Relaxed structures from a DFT study of a free-standing (001) film of 5 cation layers cut from α-PbO2-type (Pbcn) GeO2; indexed on a 4.3 × 5.3 × 4.8 Å cell, bare

They can include metastable forms, forms that only their symmetry keeps from distorting, and reference structures, such as a clean host or a free molecule. Many lattices were held, and may come from another functional. Learned potentials proposed many of the starting structures, and made any amorphous part.

A film (10 Ge and 20 O atoms), relaxed in r2SCAN+rVV10:
30
Lattice="4.3053 0 0 0 5.3237 0 0 0 25.7" pbc="T T F"
O 3.694 4.55 7.007
O 3.59 1.887 7.072
Ge 4.217 3.21 8.041
Ge 4.185 0.565 8.064
O 1.126 1.887 8.725
O 0.91 4.556 8.931
O 3.192 0.521 9.641
O 3.267 3.195 9.647
Ge 2.121 1.857 10.346
Ge 4.281 4.504 10.558
O 0.968 0.637 11.252
O 1.188 3.264 11.25
O 3.142 2.052 12.009
O 3.291 4.717 12.085
Ge 0 0.888 12.85
Ge 2.153 3.44 12.85
O 1.015 4.717 13.615
O 1.164 2.052 13.692
O 3.338 0.637 14.448
O 3.118 3.264 14.45
Ge 0.024 4.504 15.142
Ge 2.184 1.857 15.354
O 1.113 0.521 16.059
O 1.038 3.195 16.053
O 3.395 4.557 16.769
O 3.18 1.887 16.975
Ge 0.12 0.565 17.636
Ge 0.088 3.21 17.659
O 0.715 1.887 18.629
O 0.612 4.55 18.693

A film (10 Ge and 20 O atoms), relaxed in r2SCAN+rVV10:
30
Lattice="4.3053 0 0 0 5.3237 0 0 0 25.7" pbc="T T F"
O 2.762 1.913 7.009
O 2.846 4.575 7.062
Ge 2.227 0.573 8.038
Ge 2.261 3.254 8.06
O 1.017 4.575 8.734
O 1.228 1.921 8.921
O 3.18 0.558 9.646
O 3.255 3.211 9.638
Ge 0.018 4.545 10.364
Ge 2.166 1.869 10.54
O 0.959 0.639 11.249
O 1.18 3.316 11.254
O 3.319 4.739 12.03
O 3.169 2.088 12.062
Ge 0.008 0.861 12.849
Ge 2.161 3.523 12.852
O 1.017 4.75 13.639
O 1.166 2.077 13.671
O 3.333 0.654 14.446
O 3.112 3.301 14.452
Ge 0.014 4.531 15.16
Ge 2.171 1.883 15.337
O 1.102 0.549 16.063
O 1.027 3.219 16.055
O 3.38 4.583 16.78
O 3.17 1.913 16.967
Ge 0.108 0.592 17.641
Ge 0.075 3.234 17.663
O 0.693 1.913 18.639
O 0.61 4.575 18.691
